Relaxed crystal structures

MnFeAlB2 (Amm2), relaxed in PBE:
{"group": "Amm2", "cell": {"a": 2.831, "b": 2.915, "c": 11.139}, "sites": [["Fe", "2a", 0, 0, 0.146], ["Mn", "2a", 0, 0, 0.851], ["Al", "2b", 0.5, 0, 0.4989], ["B", "2b", 0.5, 0, 0.2922], ["B", "2b", 0.5, 0, 0.7048]]}

MnFePt2 (P4/mmm), relaxed in PBE:
{"group": "P4/mmm", "cell": {"a": 2.772, "c": 7.444}, "sites": [["Mn", "1a", 0, 0, 0], ["Fe", "1b", 0, 0, 0.5], ["Pt", "2h", 0.5, 0.5, 0.2526]]}

MnFeIr2 (P4/mmm), relaxed in PBE:
{"group": "P4/mmm", "cell": {"a": 2.717, "c": 7.161}, "sites": [["Mn", "1a", 0, 0, 0], ["Fe", "1b", 0, 0, 0.5], ["Ir", "2h", 0.5, 0.5, 0.2517]]}

MnFeIrPt (P4mm), relaxed in PBE:
{"group": "P4mm", "cell": {"a": 2.762, "c": 7.267}, "sites": [["Mn", "1a", 0, 0, 0], ["Ir", "1b", 0.5, 0.5, 0.2506], ["Fe", "1a", 0, 0, 0.4837], ["Pt", "1b", 0.5, 0.5, 0.74]]}

RbFeTe2 (I4/mcm), relaxed in PBE:
{"group": "I4/mcm", "cell": {"a": 8.98, "c": 6.681}, "sites": [["Rb", "4a", 0, 0, 0.25], ["Fe", "4b", 0, 0.5, 0.25], ["Te", "8h", 0.1565, 0.6565, 0]]}

RbFe2Te3 (Cmcm), relaxed in PBE:
{"group": "Cmcm", "cell": {"a": 10.375, "b": 12.79, "c": 5.858}, "sites": [["Rb", "4c", 0.5, 0.1588, 0.25], ["Fe", "8e", 0.3669, 0.5, 0], ["Te", "4c", 0.5, 0.6266, 0.25], ["Te", "8g", 0.2287, 0.3841, 0.25]]}

RbFe2SbTe2 (Cmcm), relaxed in PBE:
{"group": "Cmcm", "cell": {"a": 9.983, "b": 12.945, "c": 5.734}, "sites": [["Rb", "4c", 0.5, 0.1477, 0.25], ["Fe", "8e", 0.3792, 0.5, 0], ["Sb", "4c", 0.5, 0.6388, 0.25], ["Te", "8g", 0.2411, 0.3789, 0.25]]}

BaCrFeAs2 (I-4m2), relaxed in PBE:
{"group": "I-4m2", "cell": {"a": 4.017, "c": 13.326}, "sites": [["Ba", "2a", 0, 0, 0], ["Fe", "2c", 0, 0.5, 0.25], ["Cr", "2d", 0, 0.5, 0.75], ["As", "4e", 0, 0, 0.3562]]}

Mn3Fe2IrPt4 (P4/mmm), relaxed in PBE:
{"group": "P4/mmm", "cell": {"a": 2.778, "c": 18.403}, "sites": [["Ir", "1c", 0.5, 0.5, 0], ["Fe", "2g", 0, 0, 0.0935], ["Pt", "2h", 0.5, 0.5, 0.194], ["Mn", "2g", 0, 0, 0.2953], ["Pt", "2h", 0.5, 0.5, 0.3982], ["Mn", "1b", 0, 0, 0.5]]}

Mn3Fe2OsPt4 (P4/mmm), relaxed in PBE:
{"group": "P4/mmm", "cell": {"a": 2.778, "c": 18.311}, "sites": [["Os", "1c", 0.5, 0.5, 0], ["Fe", "2g", 0, 0, 0.091], ["Pt", "2h", 0.5, 0.5, 0.1933], ["Mn", "2g", 0, 0, 0.2941], ["Pt", "2h", 0.5, 0.5, 0.3978], ["Mn", "1b", 0, 0, 0.5]]}

Mn2FePt (P4/mmm), relaxed in PBE:
{"group": "P4/mmm", "cell": {"a": 3.747, "c": 3.728}, "sites": [["Pt", "1a", 0, 0, 0], ["Fe", "1c", 0.5, 0.5, 0], ["Mn", "2e", 0, 0.5, 0.5]]}
